Relaxed surfaces of CoNiPt6Mn8 (Cmcm)

Miller indices refer to the conventional cell with roughly a = 11.1 Å, b = 11.1 Å, c = 7.3 Å. A slab's termination, or an adsorbate's site, needn't be the most stable one. Unless it was free, the lattice is the bulk crystal's, which may come from another functional.

A (021) slab (6 Co, 48 Mn, 6 Ni and 36 Pt atoms, net moment 0.2 μB), relaxed in r2SCAN with the first 32 atoms held:
96
Lattice="10.6943 0 0 4.975 9.513 0 0 0 25.3974" pbc="T T F"
Pt 5.907 0.241 11.588
Mn 8.622 0.233 11.589
Co 0.512 0.296 11.591
Mn 3.124 0.327 11.607
Mn 1.771 2.65 11.602
Pt 9.821 2.617 11.591
Pt 4.437 2.679 11.584
Mn 7.125 2.653 11.589
Pt 2.967 5.117 11.58
Mn 5.663 5.081 11.582
Pt 8.351 5.056 11.587
Mn 11.017 5.085 11.569
Mn 9.664 7.407 11.564
Co 12.276 7.439 11.58
Mn 4.166 7.502 11.582
Pt 6.882 7.494 11.583
Pt 7.347 1.133 13.802
Mn 10.026 1.1 13.834
Ni 1.952 1.185 13.803
Mn 4.602 1.205 13.8
Mn 3.204 3.501 13.834
Mn 8.568 3.544 13.799
Pt 11.261 3.51 13.805
Pt 5.876 3.568 13.797
Pt 9.793 5.945 13.798
Pt 4.408 6.003 13.79
Mn 7.102 5.969 13.796
Mn 12.465 6.012 13.761
Mn 11.067 8.308 13.795
Ni 13.718 8.328 13.791
Mn 5.644 8.413 13.761
Pt 8.322 8.38 13.793
Mn 4.204 0.858 7.038
Mn 2.737 3.29 7.031
Mn 9.573 0.899 7.085
Mn 8.068 3.229 7.078
Mn 6.631 5.627 7.088
Mn 5.263 8.056 7.097
Pt 6.895 0.768 7.217
Pt 1.495 0.874 7.153
Pt 5.385 3.233 7.161
Pt 10.712 3.328 7.196
Co 9.352 5.643 7.212
Pt 3.92 5.723 7.191
Mn 11.997 5.688 7.16
Pt 7.944 7.926 7.188
Mn 10.628 7.987 7.168
Co 13.307 8.052 7.236
Pt 3.015 1.807 9.35
Mn 5.691 1.777 9.331
Mn 4.231 4.196 9.322
Pt 6.936 4.186 9.348
Mn 6.709 8.946 9.319
Pt 8.404 1.727 9.373
Mn 11.029 1.736 9.351
Mn 9.587 4.194 9.354
Pt 12.245 4.231 9.368
Mn 8.164 6.541 9.366
Ni 10.813 6.546 9.355
Pt 5.447 6.633 9.372
Mn 13.451 6.619 9.37
Mn 12.106 8.834 9.427
Pt 9.448 8.885 9.38
Ni 14.735 8.921 9.363
Pt 8.777 1.976 16.025
Mn 11.496 2.037 15.997
Co 3.407 2.078 16.023
Mn 6.039 2.091 16.046
Mn 4.65 4.444 16.037
Pt 7.3 4.442 16.029
Pt 12.677 4.4 16.006
Pt 11.213 6.816 16.044
Mn 13.884 6.842 16.039
Pt 5.818 6.912 16.002
Pt 9.761 9.245 16.01
Mn 12.502 9.172 16.03
Mn 7.099 9.283 15.998
Mn 9.991 4.427 16.064
Mn 8.539 6.843 16.055
Co 15.154 9.211 16.06
Ni 0.939 0.582 18.028
Ni 4.848 2.955 18.076
Mn 3.614 0.655 18.237
Pt 6.308 0.677 18.183
Pt 10.318 2.915 18.182
Pt 3.514 5.312 18.194
Pt 8.844 5.38 18.226
Pt 7.361 7.835 18.171
Pt 12.772 7.766 18.22
Mn 2.246 2.935 18.259
Mn 7.562 2.995 18.296
Mn 6.138 5.362 18.291
Mn 4.705 7.755 18.331
Mn 8.999 0.598 18.365
Mn 11.498 5.343 18.357
Mn 10.038 7.764 18.352
